Relaxed point defects in Ba2CrO5 (C2/m)

Each is one defect in a periodic cell, named by the atoms that it adds and removes. Nearby atoms may have rearranged, and its site needn't be the most stable one. Unless it was free, the lattice is the bulk crystal's, which may come from another functional.

Cr in place of one O atom (Ba16Cr9O39, charge +1, atomic moments summing to 2.6 μB), loosely relaxed in r2SCAN:
64
Lattice="3.3516 5.9466 -6.7471 3.3516 -5.9466 -6.7471 -11.103 0 -6.8034" pbc="T T T"
Ba -5.171 0.063 -18.679
O -1.349 0.14 -16.557
Cr -4.03 -2.751 -15.981
O -4.577 1.656 -15.224
O -4.788 -1.721 -14.953
Ba -2.41 -0.057 -13.994
O -7.642 -4.452 -13.698
O -7.684 -1.458 -13.503
O -0.465 -1.522 -13.42
O -0.552 1.45 -13.428
Ba -5.962 3.051 -13.243
Ba -5.889 -2.945 -12.686
Ba 1.365 -0.009 -12.619
O -3.574 -4.775 -12.255
O 3.672 1.64 -11.97
O 3.767 -1.651 -11.936
O -3.744 1.279 -11.932
O -3.548 -1.4 -11.723
Ba -8.406 -0.013 -11.691
Ba -1.183 -2.961 -11.602
Ba -1.291 2.864 -11.602
O -3.806 4.273 -11.425
O 1.478 -2.785 -11.17
O 1.451 2.934 -11.211
Cr 3.109 -2.922 -11.104
Cr 3.094 2.925 -11.104
Cr -4.149 -0.028 -11.005
O -7.951 -3.158 -10.91
O -5.776 -0.167 -10.89
O -7.006 4.046 -10.786
O -0.718 0.037 -10.642
Cr -5.259 4.403 -10.286
O 3.578 -2.861 -9.537
O -3.549 0.144 -9.491
O 3.518 2.783 -9.532
Cr -7.462 -2.967 -9.364
O -5.834 -2.802 -9.345
O -7.888 1.644 -9.311
Cr -0.503 -5.89 -9.11
Cr -0.273 -0.116 -9.078
O 1.37 -0.183 -9.009
O -5.636 3.265 -8.862
O -8.142 -1.6 -8.707
Ba 4.057 -0.034 -8.555
Ba -3.249 -3.033 -8.477
O -0.885 -1.502 -8.417
Ba -2.955 2.847 -8.306
O -0.785 4.553 -8.271
O -0.784 1.178 -8.182
O -0.833 -4.573 -8.148
Ba -5.668 0.031 -7.774
Ba 1.544 -2.884 -7.552
Ba 1.424 2.898 -7.601
O 3.205 4.539 -7.004
O -4.083 -1.559 -6.689
O 3.325 1.473 -6.718
O -3.862 1.409 -6.59
Ba -2.093 -0.176 -5.842
O 0.329 -1.613 -5.003
O 0.252 1.595 -5.033
Cr -6.728 0.068 -4.307
O -5.092 0.104 -3.656
O -2.298 0.049 -3.009
Ba 0.443 0.081 -2.109

K in place of one Ba atom (Ba15Cr8KO40, charge -1), loosely relaxed in r2SCAN:
64
Lattice="3.3516 5.9466 -6.7471 3.3516 -5.9466 -6.7471 -11.103 0 -6.8034" pbc="T T T"
K -5.133 0.004 -18.465
O -2.397 0.004 -17.995
Cr -0.768 0.002 -17.896
O -0.347 0.002 -16.312
O -4.696 -1.648 -15.154
O -4.704 1.656 -15.137
Ba -2.362 0.004 -14.35
O -7.728 -1.454 -13.565
O -7.727 1.452 -13.565
O -7.704 4.442 -13.635
O -0.532 -1.503 -13.536
O -0.535 1.507 -13.532
Ba -5.966 -3.034 -12.714
Ba 1.304 0.002 -12.739
Ba -5.968 3.031 -12.708
O -3.534 -4.59 -11.91
O 3.592 -1.641 -11.939
O -3.551 -1.353 -11.92
O -3.547 1.351 -11.916
O 3.598 1.633 -11.931
O -3.538 4.592 -11.912
Ba -1.211 -2.967 -11.704
Ba -8.434 -0.002 -11.736
Ba -1.211 2.974 -11.704
O 1.427 -3.044 -11.188
O -5.756 0.001 -11.212
O 1.428 3.031 -11.203
Cr 3.074 -2.984 -11.136
Cr -4.116 -0.001 -11.145
Cr 3.074 2.982 -11.141
O -7.951 -2.878 -10.714
O -0.693 -0.001 -10.731
O -7.962 2.856 -10.715
O 3.533 -2.924 -9.571
O -3.669 -0.003 -9.571
O 3.525 2.939 -9.573
Cr -7.48 -2.94 -9.156
Cr -0.259 0.001 -9.153
Cr -7.48 2.937 -9.16
O -5.833 -2.962 -9.104
O 1.381 -0.001 -9.072
O -5.833 2.957 -9.122
Ba -3.179 -2.97 -8.601
Ba 4.09 0 -8.619
Ba -3.181 2.972 -8.604
O -0.847 -4.594 -8.396
O -0.835 -1.349 -8.385
O -0.831 1.354 -8.386
O -0.851 4.596 -8.398
O -8.011 -1.596 -8.348
O -8.013 1.606 -8.334
Ba -5.682 0.004 -7.573
Ba 1.564 -3.007 -7.526
Ba 1.565 3.009 -7.52
O 3.398 -4.44 -6.839
O -3.852 -1.505 -6.774
O -3.854 1.511 -6.773
Ba -2.029 0.002 -5.953
O 0.322 -1.615 -5.15
O 0.322 1.608 -5.137
O -4.077 0 -3.994
Cr -3.629 0.001 -2.422
O -1.99 -0.002 -2.354
Ba 0.715 -0.002 -1.831

K in place of one Ba atom (Ba15Cr8KO40, charge +1), loosely relaxed in r2SCAN:
64
Lattice="3.3516 5.9466 -6.7471 3.3516 -5.9466 -6.7471 -11.103 0 -6.8034" pbc="T T T"
O -2.38 0.001 -18.093
K -5.059 -0.002 -17.954
Cr -0.75 -0.001 -17.952
O -0.351 0.001 -16.369
O -4.722 -1.634 -15.242
O -4.725 1.635 -15.24
Ba -2.35 -0.002 -14.33
O -7.712 -1.638 -13.605
O -7.71 1.635 -13.607
O -0.513 -1.498 -13.515
O -0.517 1.499 -13.515
Ba -5.878 -3.196 -12.814
Ba -5.879 3.195 -12.815
Ba 1.28 0.001 -12.627
O -3.532 -4.595 -11.98
O -3.672 -1.36 -11.999
O -3.67 1.352 -12
O -3.535 4.588 -11.975
Ba -8.314 0 -11.857
Ba -1.248 -2.982 -11.724
O 3.655 -1.672 -11.677
O 3.655 1.666 -11.669
Ba -1.249 2.982 -11.72
O 1.437 -3.109 -11.217
Cr -4.166 -0.003 -11.179
O 1.437 3.103 -11.213
O -5.805 -0.002 -11.063
Cr 3.063 -3.066 -11.025
Cr 3.063 3.063 -11.023
O -7.879 -3.026 -10.861
O -7.881 3.026 -10.862
O -0.751 0.002 -10.647
O -3.584 -0.002 -9.655
O 3.407 -3.19 -9.422
O 3.409 3.194 -9.422
Cr -7.498 -2.972 -9.272
Cr -7.498 2.972 -9.273
O 1.426 0.005 -9.166
O -5.866 -2.932 -9.118
Cr -0.213 0.002 -9.105
O -5.866 2.931 -9.121
Ba -3.161 -2.982 -8.601
O -8.137 -1.614 -8.55
Ba 4.013 -0.004 -8.601
O -8.136 1.614 -8.552
Ba -3.161 2.981 -8.598
O -0.839 -4.597 -8.309
O -0.728 -1.356 -8.299
O -0.73 1.358 -8.296
O -0.84 4.6 -8.31
Ba -5.682 -0.002 -7.712
Ba 1.48 -3.182 -7.389
Ba 1.481 3.178 -7.395
O 3.36 -5.188 -6.766
O -3.89 -1.504 -6.807
O -3.895 1.502 -6.807
O 3.357 5.186 -6.767
Ba -2.076 0.002 -5.993
O 0.362 -1.579 -5.07
O 0.361 1.571 -5.064
O -4.078 0.002 -3.917
Cr -3.635 0.002 -2.35
O -1.992 0.001 -2.253
Ba 0.72 0 -2.306

K in place of one Ba atom (Ba15Cr8KO40, atomic moments summing to 0.9 μB), loosely relaxed in r2SCAN:
64
Lattice="3.3516 5.9466 -6.7471 3.3516 -5.9466 -6.7471 -11.103 0 -6.8034" pbc="T T T"
K -5.141 0.002 -18.279
O -2.395 0.006 -18.001
Cr -0.763 0.002 -17.894
O -0.346 0.002 -16.313
O -4.701 -1.643 -15.198
O -4.706 1.649 -15.189
Ba -2.36 0.001 -14.35
O -7.703 -1.551 -13.601
O -7.702 1.548 -13.604
O -0.523 -1.504 -13.534
O -0.529 1.507 -13.532
Ba -5.917 -3.078 -12.692
Ba 1.307 0.004 -12.74
Ba -5.918 3.076 -12.695
O -3.536 -4.589 -11.91
O 3.594 -1.667 -11.875
O -3.578 -1.354 -11.945
O -3.575 1.353 -11.944
O 3.599 1.661 -11.868
O -3.542 4.588 -11.909
Ba -8.391 -0.001 -11.831
Ba -1.213 -2.966 -11.7
Ba -1.213 2.971 -11.7
O 1.438 -3.114 -11.168
O -5.774 0.001 -11.207
Cr -4.134 0 -11.165
O 1.438 3.108 -11.175
Cr 3.079 -3.028 -11.101
Cr 3.079 3.027 -11.104
O -7.971 -2.865 -10.752
O -7.971 2.857 -10.753
O -0.657 -0.002 -10.699
O -3.664 -0.001 -9.6
O 3.522 -3.025 -9.526
O 3.52 3.037 -9.528
Cr -7.499 -2.934 -9.192
Cr -7.499 2.933 -9.193
O -5.854 2.937 -9.153
O -5.854 -2.94 -9.15
Cr -0.226 0.001 -9.122
O 1.412 -0.001 -9.039
Ba -3.183 -2.966 -8.609
Ba 4.083 -0.003 -8.605
Ba -3.182 2.966 -8.611
O -0.835 -4.594 -8.385
O -8.051 -1.606 -8.362
O -0.803 -1.352 -8.356
O -0.8 1.357 -8.358
O -8.052 1.611 -8.358
O -0.836 4.597 -8.384
Ba -5.69 0.001 -7.597
Ba 1.512 -3.047 -7.517
Ba 1.514 3.048 -7.518
O 3.383 -4.644 -6.808
O -3.869 -1.507 -6.78
O -3.871 1.51 -6.779
O 3.382 4.645 -6.807
Ba -2.046 0.001 -5.95
O 0.345 -1.591 -5.134
O 0.344 1.586 -5.124
O -4.086 -0.002 -3.982
Cr -3.625 0 -2.418
O -1.983 -0.001 -2.355
Ba 0.747 0 -2.026

Mn in place of one Cr atom (Ba16Cr7MnO40, charge -1, atomic moments summing to 1.9 μB), loosely relaxed in r2SCAN:
64
Lattice="3.3516 5.9466 -6.7471 3.3516 -5.9466 -6.7471 -11.103 0 -6.8034" pbc="T T T"
Ba -5.044 -0.001 -18.447
O -2.467 -0.004 -17.995
Mn -0.775 -0.007 -17.894
O -0.336 -0.027 -16.276
O -4.723 -1.63 -15.141
O -4.725 1.635 -15.139
Ba -2.32 -0.005 -14.414
O -7.733 -1.476 -13.52
O -0.534 -1.512 -13.509
O -7.728 1.474 -13.523
O -0.542 1.517 -13.517
Ba -5.88 -3.062 -12.687
Ba 1.27 0.006 -12.746
Ba -5.883 3.062 -12.685
O -3.539 4.561 -11.972
O -3.537 -4.559 -11.94
O 3.66 -1.624 -11.896
O -3.56 -1.35 -11.919
O -3.561 1.351 -11.923
O 3.66 1.622 -11.898
Ba -1.252 -3.019 -11.714
Ba -8.414 0.002 -11.702
Ba -1.258 3.025 -11.717
O 1.448 -2.974 -11.207
O -5.771 -0.001 -11.216
O 1.445 2.97 -11.214
Cr 3.088 -2.971 -11.121
Cr -4.128 0.001 -11.148
Cr 3.085 2.97 -11.125
O -7.954 -2.992 -10.754
O -7.951 2.984 -10.75
O -0.684 0.004 -10.723
O -3.682 0.005 -9.579
O 3.52 -2.96 -9.545
O 3.515 2.965 -9.548
Cr -7.514 -2.968 -9.18
Cr -7.514 2.968 -9.176
O -5.875 -2.957 -9.098
Cr -0.257 0.004 -9.149
O 1.386 0.005 -9.051
O -5.875 2.955 -9.089
Ba -3.205 -3.026 -8.649
Ba -3.204 3.029 -8.64
Ba 4.066 -0.003 -8.536
O -0.827 -4.588 -8.4
O -8.093 -1.607 -8.434
O -0.835 -1.349 -8.386
O -0.836 1.354 -8.382
O -8.095 1.611 -8.425
O -0.823 4.595 -8.391
Ba 1.538 -2.963 -7.532
Ba -5.742 0.006 -7.478
Ba 1.538 2.959 -7.53
O 3.337 -4.482 -6.762
O -3.847 -1.512 -6.813
O -3.85 1.515 -6.804
O 3.333 4.482 -6.763
Ba -2.05 0.003 -6.027
O 0.313 -1.622 -5.139
O 0.316 1.621 -5.135
O -4.008 -0.005 -3.995
Cr -3.606 0.002 -2.412
O -1.966 0.006 -2.312
Ba 0.681 0.001 -1.835

Mn in place of one Cr atom (Ba16Cr7MnO40, atomic moments summing to 1 μB), loosely relaxed in r2SCAN:
64
Lattice="3.3516 5.9466 -6.7471 3.3516 -5.9466 -6.7471 -11.103 0 -6.8034" pbc="T T T"
Ba -5.058 0 -18.477
O -2.443 -0.001 -18.018
Mn -0.772 -0.003 -17.874
O -0.341 -0.014 -16.265
O -4.728 -1.625 -15.161
O -4.729 1.631 -15.157
Ba -2.367 -0.003 -14.379
O -7.734 -1.476 -13.538
O -0.519 -1.505 -13.515
O -7.732 1.476 -13.54
O -0.525 1.505 -13.518
Ba -5.889 -3.035 -12.706
Ba 1.322 0.004 -12.718
Ba -5.89 3.038 -12.708
O -3.529 -4.562 -11.889
O 3.666 -1.622 -11.888
O -3.555 -1.349 -11.919
O -3.555 1.349 -11.919
O 3.668 1.619 -11.888
O -3.53 4.564 -11.906
Ba -1.232 -2.999 -11.699
Ba -8.417 0.001 -11.723
Ba -1.232 3.004 -11.703
O 1.453 -2.977 -11.201
O -5.765 -0.002 -11.211
O 1.453 2.974 -11.206
Cr 3.094 -2.973 -11.119
Cr -4.124 0 -11.144
Cr 3.094 2.972 -11.122
O -7.957 -2.971 -10.757
O -7.953 2.963 -10.754
O -0.696 0.001 -10.734
O -3.678 0.002 -9.573
O 3.528 -2.968 -9.544
O 3.525 2.972 -9.546
Cr -7.515 -2.965 -9.184
Cr -0.268 0.002 -9.158
Cr -7.514 2.966 -9.181
O -5.875 -2.956 -9.104
O 1.374 0.003 -9.064
O -5.875 2.959 -9.097
Ba -3.205 -3.014 -8.643
Ba 4.047 0 -8.554
Ba -3.202 3.014 -8.642
O -0.834 -4.59 -8.395
O -8.091 -1.612 -8.421
O -0.844 -1.35 -8.392
O -0.844 1.353 -8.392
O -8.09 1.616 -8.413
O -0.833 4.597 -8.388
Ba 1.512 -2.965 -7.553
Ba 1.511 2.963 -7.554
Ba -5.747 0 -7.523
O 3.331 -4.468 -6.762
O -3.847 -1.506 -6.8
O -3.851 1.51 -6.797
O 3.326 4.468 -6.762
Ba -2.013 0.001 -5.99
O 0.321 -1.624 -5.143
O 0.32 1.623 -5.139
O -4.032 -0.004 -3.994
Cr -3.616 0.002 -2.414
O -1.976 0.003 -2.327
Ba 0.669 0 -1.821

P in place of one Cr atom (Ba16Cr7O40P, charge -1), loosely relaxed in r2SCAN:
64
Lattice="3.3516 5.9466 -6.7471 3.3516 -5.9466 -6.7471 -11.103 0 -6.8034" pbc="T T T"
Ba -4.974 0 -18.411
O -2.343 -0.001 -18.028
P -0.795 -0.006 -17.902
O -0.405 -0.031 -16.416
O -4.722 -1.625 -15.152
O -4.724 1.63 -15.152
Ba -2.296 -0.003 -14.462
O -7.748 -4.485 -13.551
O -7.73 -1.479 -13.526
O -0.53 -1.505 -13.515
O -7.727 1.479 -13.527
O -0.536 1.509 -13.519
Ba -5.869 -3.052 -12.683
Ba 1.271 0.005 -12.716
Ba -5.87 3.053 -12.689
O -3.583 -4.678 -11.854
O 3.675 -1.618 -11.878
O -3.559 -1.357 -11.929
O -3.559 1.357 -11.931
O 3.673 1.615 -11.877
O -3.587 4.685 -11.891
Ba -1.264 -3.034 -11.741
Ba -8.414 -0.001 -11.719
Ba -1.268 3.039 -11.745
O 1.447 -2.96 -11.215
O -5.764 -0.001 -11.226
Cr -4.119 0 -11.161
O 1.445 2.957 -11.218
Cr 3.088 -2.968 -11.12
Cr 3.085 2.966 -11.121
O -7.952 -2.978 -10.754
O -7.95 2.974 -10.751
O -0.701 0.002 -10.718
O -3.674 0.002 -9.593
O 3.513 -2.974 -9.541
O 3.509 2.976 -9.543
Cr -7.518 -2.963 -9.179
Cr -7.518 2.965 -9.174
O -5.88 -2.949 -9.095
Cr -0.264 0.002 -9.147
O 1.379 0.003 -9.063
O -5.88 2.948 -9.088
Ba -3.214 -3.035 -8.641
Ba -3.21 3.04 -8.639
Ba 4.055 -0.001 -8.538
O -0.83 -4.587 -8.388
O -8.098 -1.608 -8.423
O -0.839 -1.35 -8.38
O -0.838 1.354 -8.378
O -8.1 1.614 -8.414
O -0.827 4.595 -8.382
Ba 1.543 -2.973 -7.514
Ba -5.757 0.002 -7.482
Ba 1.543 2.972 -7.516
O -3.862 -1.504 -6.823
O -3.865 1.507 -6.817
O 3.351 4.485 -6.747
Ba -2.055 0.001 -6.038
O 0.31 -1.628 -5.142
O 0.312 1.626 -5.141
O -4 -0.003 -3.984
Cr -3.607 0.003 -2.4
O -1.967 0.005 -2.291
Ba 0.687 0 -1.832

V in place of one Cr atom (Ba16Cr7O40V, charge -1), loosely relaxed in r2SCAN:
64
Lattice="3.3516 5.9466 -6.7471 3.3516 -5.9466 -6.7471 -11.103 0 -6.8034" pbc="T T T"
Ba -5.062 0 -18.474
O -2.496 -0.001 -17.926
V -0.771 -0.005 -17.88
O -0.294 -0.028 -16.238
O -4.726 -1.635 -15.148
O -4.728 1.641 -15.148
Ba -2.324 -0.004 -14.424
O -7.736 -1.479 -13.532
O -0.538 -1.511 -13.502
O -7.734 1.478 -13.534
O -0.544 1.513 -13.51
Ba -5.888 -3.043 -12.697
Ba 1.271 0.005 -12.736
Ba -5.889 3.042 -12.703
O -3.539 -4.531 -11.952
O -3.544 4.539 -11.988
O 3.659 -1.629 -11.897
O -3.562 -1.349 -11.932
O -3.563 1.351 -11.933
O 3.657 1.625 -11.899
Ba -1.25 -3.012 -11.709
Ba -8.41 0 -11.726
Ba -1.255 3.017 -11.718
O 1.454 -2.987 -11.2
O -5.768 0 -11.214
Cr -4.124 0.001 -11.157
O 1.451 2.983 -11.205
Cr 3.093 -2.978 -11.122
Cr 3.091 2.976 -11.125
O -7.959 -2.98 -10.758
O -7.957 2.976 -10.753
O -0.695 0.003 -10.718
O -3.669 0.003 -9.589
O 3.531 -2.967 -9.547
O 3.526 2.97 -9.55
Cr -7.517 -2.96 -9.184
Cr -7.516 2.963 -9.179
O -5.877 -2.947 -9.107
Cr -0.261 0.003 -9.146
O 1.383 0.003 -9.061
O -5.876 2.949 -9.099
Ba -3.2 -3.02 -8.628
Ba -3.195 3.022 -8.621
Ba 4.057 -0.002 -8.529
O -0.821 -4.588 -8.383
O -8.096 -1.6 -8.437
O -0.835 -1.35 -8.379
O -0.834 1.354 -8.375
O -8.096 1.606 -8.428
O -0.818 4.594 -8.377
Ba 1.536 -2.959 -7.541
Ba -5.729 0.002 -7.508
Ba 1.535 2.957 -7.54
O 3.338 -4.475 -6.765
O -3.843 -1.505 -6.805
O -3.848 1.508 -6.796
O 3.334 4.475 -6.765
Ba -2.044 0.002 -6.005
O 0.32 -1.618 -5.142
O 0.322 1.616 -5.137
O -4.032 -0.004 -3.982
Cr -3.611 0.002 -2.404
O -1.97 0.004 -2.326
Ba 0.674 0.001 -1.825

V in place of one Cr atom (Ba16Cr7O40V, charge +1, atomic moments summing to 1.8 μB), loosely relaxed in r2SCAN:
64
Lattice="3.3516 5.9466 -6.7471 3.3516 -5.9466 -6.7471 -11.103 0 -6.8034" pbc="T T T"
Ba -5.049 0.001 -18.415
O -2.485 0.006 -17.927
V -0.762 -0.001 -17.858
O -0.306 -0.026 -16.21
O -4.742 -1.63 -15.174
O -4.742 1.633 -15.175
Ba -2.383 -0.004 -14.454
O -7.741 -1.474 -13.539
O -0.53 -1.529 -13.502
O -7.74 1.467 -13.542
O -0.536 1.518 -13.506
Ba -5.823 -3.046 -12.662
Ba 1.34 0.003 -12.707
Ba -5.828 3.044 -12.672
O -3.53 4.538 -11.958
O -3.523 -4.523 -11.923
O 3.671 -1.628 -11.875
O -3.549 -1.351 -11.912
O -3.55 1.357 -11.913
O 3.67 1.626 -11.876
Ba -1.247 -3.009 -11.65
Ba -8.402 0.001 -11.668
Ba -1.249 3.018 -11.669
O 1.463 -2.992 -11.199
O -5.76 0.001 -11.222
O 1.461 2.988 -11.203
Cr 3.101 -2.981 -11.107
Cr -4.116 0.003 -11.144
Cr 3.1 2.98 -11.11
O -7.951 -2.974 -10.775
O -7.949 2.968 -10.771
O -0.694 0 -10.74
O -3.682 0.004 -9.572
O 3.523 -2.972 -9.528
O 3.521 2.975 -9.531
Cr -7.524 -2.961 -9.198
Cr -0.274 0.001 -9.165
Cr -7.525 2.962 -9.193
O -5.885 -2.956 -9.107
O 1.369 0 -9.067
O -5.886 2.956 -9.099
Ba -3.211 -3.031 -8.68
Ba -3.205 3.029 -8.687
Ba 4.045 -0.004 -8.597
O -0.831 -4.588 -8.406
O -8.104 -1.601 -8.45
O -0.85 -1.354 -8.402
O -0.849 1.355 -8.4
O -8.106 1.604 -8.441
O -0.828 4.592 -8.4
Ba 1.463 -2.964 -7.572
Ba 1.466 2.962 -7.569
Ba -5.798 0.002 -7.516
O 3.336 -4.477 -6.763
O -3.84 -1.504 -6.805
O -3.843 1.518 -6.798
O 3.333 4.482 -6.763
Ba -1.971 0.002 -5.978
O 0.335 -1.613 -5.122
O 0.336 1.611 -5.119
O -4.026 -0.003 -4.003
Cr -3.616 0.001 -2.423
O -1.976 0.004 -2.33
Ba 0.671 -0.001 -1.876

V in place of one Cr atom (Ba16Cr7O40V, atomic moments summing to 0.9 μB), loosely relaxed in r2SCAN:
64
Lattice="3.3516 5.9466 -6.7471 3.3516 -5.9466 -6.7471 -11.103 0 -6.8034" pbc="T T T"
Ba -5.066 0.006 -18.437
O -2.489 -0.045 -17.899
V -0.77 -0.01 -17.864
O -0.289 -0.032 -16.226
O -4.73 -1.629 -15.137
O -4.743 1.637 -15.143
Ba -2.373 0.007 -14.468
O -7.746 -1.462 -13.52
O -0.539 -1.503 -13.496
O -7.729 1.477 -13.518
O -0.556 1.534 -13.515
Ba -5.876 -3.024 -12.671
Ba 1.319 0.029 -12.722
Ba -5.871 3.057 -12.686
O -3.53 4.544 -11.972
O -3.552 -4.531 -11.937
O 3.643 -1.61 -11.889
O -3.543 -1.352 -11.91
O -3.572 1.355 -11.889
O 3.648 1.651 -11.894
Ba -1.257 -3.005 -11.675
Ba -8.411 0.012 -11.678
Ba -1.264 3.029 -11.687
O 1.445 -2.989 -11.196
O -5.766 -0.037 -11.198
O 1.442 3.019 -11.221
Cr 3.084 -2.959 -11.108
Cr -4.123 -0.011 -11.131
Cr 3.081 3 -11.116
O -7.985 -2.997 -10.759
O -0.681 0.024 -10.725
O -7.946 2.992 -10.748
O -3.68 -0.017 -9.56
O 3.516 -2.935 -9.533
O 3.496 2.973 -9.536
Cr -7.522 -2.977 -9.194
Cr -7.522 2.969 -9.171
O -5.88 -3.002 -9.142
Cr -0.265 0.034 -9.148
O -5.882 2.943 -9.072
O 1.376 0.056 -9.039
Ba -3.217 -2.995 -8.661
Ba -3.203 3.046 -8.654
Ba 4.057 0.005 -8.549
O -0.852 -4.552 -8.406
O -8.072 -1.604 -8.447
O -0.835 -1.319 -8.379
O -0.857 1.385 -8.389
O -8.113 1.61 -8.433
O -0.816 4.63 -8.382
Ba 1.519 -2.964 -7.53
Ba -5.798 0.024 -7.516
Ba 1.515 2.959 -7.526
O 3.35 -4.476 -6.753
O -3.853 -1.484 -6.8
O -3.851 1.522 -6.795
O 3.331 4.487 -6.76
Ba -1.992 0.018 -5.971
O 0.327 -1.591 -5.112
O 0.33 1.635 -5.113
O -4.018 0.017 -3.994
Cr -3.614 0.04 -2.411
O -1.976 0.071 -2.31
Ba 0.676 0.003 -1.845

Zr in place of one Cr atom (Ba16Cr7O40Zr, charge -2), loosely relaxed in r2SCAN:
64
Lattice="3.3516 5.9466 -6.7471 3.3516 -5.9466 -6.7471 -11.103 0 -6.8034" pbc="T T T"
Ba -5.051 0 -18.497
Zr -0.719 -0.003 -17.841
O -2.668 -0.024 -17.648
O -0.095 -0.013 -15.997
O -4.713 -1.688 -15.127
O -4.712 1.694 -15.126
Ba -2.345 -0.007 -14.516
O -7.708 -1.457 -13.51
O -0.62 -1.529 -13.467
O -7.699 1.461 -13.508
O -0.627 1.53 -13.479
Ba 1.21 0.005 -12.871
Ba -5.851 -3.055 -12.709
Ba -5.852 3.067 -12.706
O -3.522 -4.379 -12.167
O -3.514 4.391 -12.19
O 3.595 -1.638 -11.954
O 3.595 1.633 -11.958
O -3.636 -1.335 -11.881
O -3.641 1.343 -11.886
Ba -1.318 -3.02 -11.696
Ba -8.376 0.001 -11.674
Ba -1.322 3.022 -11.708
O 1.439 -3.059 -11.203
O 1.436 3.055 -11.218
Cr 3.073 -2.97 -11.123
Cr -4.147 0.004 -11.071
Cr 3.071 2.968 -11.131
O -5.797 0 -10.993
O -7.967 -3.052 -10.803
O -7.963 3.037 -10.796
O -0.62 0.01 -10.667
O 3.498 2.874 -9.554
O 3.506 -2.87 -9.548
O -3.566 0.011 -9.545
Cr -7.504 -2.951 -9.238
O -5.862 -2.912 -9.175
Cr -7.504 2.95 -9.23
O -5.863 2.909 -9.156
Cr -0.238 0.002 -9.084
O 1.404 0.003 -8.939
Ba -3.19 -3.026 -8.583
O -8.1 -1.558 -8.578
O -8.105 1.564 -8.558
Ba -3.184 3.026 -8.571
Ba 4.099 0.002 -8.521
O -0.746 -4.586 -8.403
O -0.737 4.59 -8.394
O -0.823 -1.356 -8.336
O -0.822 1.353 -8.322
Ba -5.716 0.003 -7.551
Ba 1.548 -2.923 -7.52
Ba 1.546 2.918 -7.515
O 3.344 -4.471 -6.816
O -3.812 -1.502 -6.782
O -3.815 1.503 -6.768
O 3.335 4.473 -6.818
Ba -2.055 -0.001 -5.921
O 0.358 -1.616 -5.085
O 0.358 1.612 -5.075
O -4.167 -0.008 -4.009
O -1.97 0.008 -2.554
Cr -3.614 0.001 -2.471
Ba 0.643 0.001 -1.877

Zr in place of one Cr atom (Ba16Cr7O40Zr, atomic moments summing to 1.7 μB), loosely relaxed in r2SCAN:
64
Lattice="3.3516 5.9466 -6.7471 3.3516 -5.9466 -6.7471 -11.103 0 -6.8034" pbc="T T T"
Ba -5 0.004 -18.508
Zr -0.716 -0.004 -17.823
O -2.651 -0.012 -17.584
O -0.078 -0.041 -15.977
O -4.732 -1.688 -15.175
O -4.727 1.691 -15.171
Ba -2.343 -0.016 -14.532
O -0.616 -1.659 -13.491
O -7.699 -1.265 -13.512
O -7.695 1.268 -13.511
O -0.63 1.615 -13.495
Ba 1.2 -0.007 -12.955
Ba -5.786 -2.997 -12.698
Ba -5.79 3.01 -12.702
O -3.539 -4.373 -12.159
O -3.541 4.39 -12.193
O 3.589 -1.614 -11.939
O 3.585 1.614 -11.944
O -3.585 -1.334 -11.847
O -3.598 1.36 -11.827
Ba -1.321 3.067 -11.688
Ba -1.325 -3.052 -11.648
Ba -8.381 0.001 -11.473
O 1.449 -3.078 -11.229
O 1.445 3.085 -11.245
Cr 3.076 -2.944 -11.106
Cr 3.071 2.946 -11.114
O -5.776 -0.004 -11.025
Cr -4.124 0.005 -11.049
O -7.938 -3.003 -10.832
O -7.939 2.987 -10.83
O -0.612 -0.003 -10.686
O 3.47 -2.799 -9.523
O -3.603 0.002 -9.504
O 3.459 2.804 -9.53
Cr -7.512 -2.938 -9.255
Cr -7.518 2.934 -9.251
O -5.876 -2.874 -9.148
Cr -0.255 -0.001 -9.098
O -5.882 2.873 -9.136
O 1.383 0.002 -8.92
Ba 4.113 0.002 -8.735
Ba -3.206 -2.97 -8.607
O -8.134 -1.555 -8.594
O -8.141 1.557 -8.581
Ba -3.195 2.976 -8.642
O -0.729 -4.582 -8.426
O -0.716 4.581 -8.432
O -0.84 -1.36 -8.348
O -0.844 1.354 -8.344
Ba -5.882 0.005 -7.585
Ba 1.499 -2.88 -7.507
Ba 1.495 2.876 -7.502
O 3.35 -4.39 -6.802
O -3.813 -1.334 -6.778
O -3.816 1.369 -6.772
O 3.339 4.393 -6.802
Ba -1.913 0.003 -5.794
O 0.403 -1.636 -5.032
O 0.404 1.636 -5.024
O -4.172 0.005 -4.028
O -1.958 0.012 -2.621
Cr -3.601 0.003 -2.498
Ba 0.598 -0.002 -1.83
